Relaxed structures: amorphous Ga55In45 oxide

A learned potential made each cell by melting and quenching, and DFT then relaxed it at 0 K.

A cell of the glass, with its volume free (Ga22In18O60), relaxed in r2SCAN+rVV10:
100
Lattice="10.8921 0 0 0 10.8921 0 0 0 10.8921" pbc="T T T"
O 2.971 8.488 0.021
Ga 3.45 4.156 0.137
O 1.148 6.555 0.148
In 0.231 4.746 0.193
O 8.925 10.575 0.162
In 4.955 7.943 0.424
O 0.77 10.114 0.522
O 7.558 2.767 0.612
In 2.801 10.74 0.805
O 9.189 5.192 1.046
Ga 8.163 6.699 0.988
O 6.25 9.476 0.982
O 6.351 6.434 1.107
O 10.55 2.941 1.235
Ga 5.851 2.764 1.542
Ga 8.853 3.495 1.77
In 1.958 7.574 1.808
O 2.568 1.733 1.894
O 3.583 4.618 1.894
O 8.644 8.251 1.911
In 9.954 10.059 1.903
Ga 0.828 2.033 2.349
O 4.026 7.515 2.308
O 5.39 1.238 2.415
Ga 6.479 10.621 2.398
O 6.369 4.002 2.829
In 5.206 5.76 2.75
O 3.341 10.22 2.788
O 8.212 0.098 2.952
O 0.448 8.606 2.999
O 0.161 0.486 3.08
O 1.2 6.002 3.067
Ga 3.675 1.255 3.394
O 8.781 3.281 3.615
In 2.516 4.508 3.756
O 0.905 3.071 3.899
In 7.915 8.262 3.882
O 6.179 9.705 3.988
O 6.303 7.01 4.161
Ga 0.215 7.106 4.163
In 4.456 8.532 4.151
In 1.5 10.181 4.195
O 3.907 2.95 4.253
O 9.289 6.66 4.309
Ga 7.098 3.579 4.469
O 4.053 5.804 4.529
Ga 10.213 2.955 4.82
O 2.53 8.459 4.839
O 2.822 0.7 5.009
In 7.933 0.296 5.079
O 6.68 2.105 5.411
O 8.896 9.321 5.364
O 9.628 1.442 5.68
O 7.296 4.969 5.682
Ga 8.972 5.714 5.86
O 10.183 4.371 5.97
O 2.264 4.63 6.018
Ga 6.075 6.432 5.965
O 0.512 7.163 5.998
In 2.971 2.513 6.079
O 0.739 9.983 6.235
Ga 3.524 5.982 6.314
O 4.661 7.767 6.254
O 6.632 10.81 6.718
In 10.064 8.573 6.922
In 2.364 8.697 6.911
Ga 6.053 1.616 7.113
O 7.149 7.465 7.149
In 0.052 0.821 7.167
In 0.681 5.345 7.241
O 5.027 5.288 7.201
O 1.272 2.526 7.25
O 4.285 1.874 7.622
O 9.459 6.495 7.56
In 5.808 9.126 7.711
O 2.508 6.651 7.811
O 3.823 9.861 7.819
O 9.912 10.119 8.386
O 7.079 2.195 8.59
Ga 7.932 6.668 8.646
Ga 3.515 0.521 8.755
O 1.101 8.491 8.75
O 10.112 1.845 8.927
Ga 5.135 5.918 8.923
O 1.619 0.593 9.004
O 0.141 4.492 9.022
Ga 0.873 2.692 9.09
In 8.458 0.684 9.238
O 7.061 10.027 9.17
O 6.902 5.188 9.257
O 5.516 7.674 9.31
Ga 0.512 10.03 9.603
Ga 2.234 7.217 9.658
Ga 6.789 3.451 9.878
O 3.703 5.768 10.083
O 8.376 7.559 10.204
O 4.198 0.503 10.413
O 1.904 3.325 10.541
Ga 7.687 9.261 10.7
O 5.145 3.372 10.816
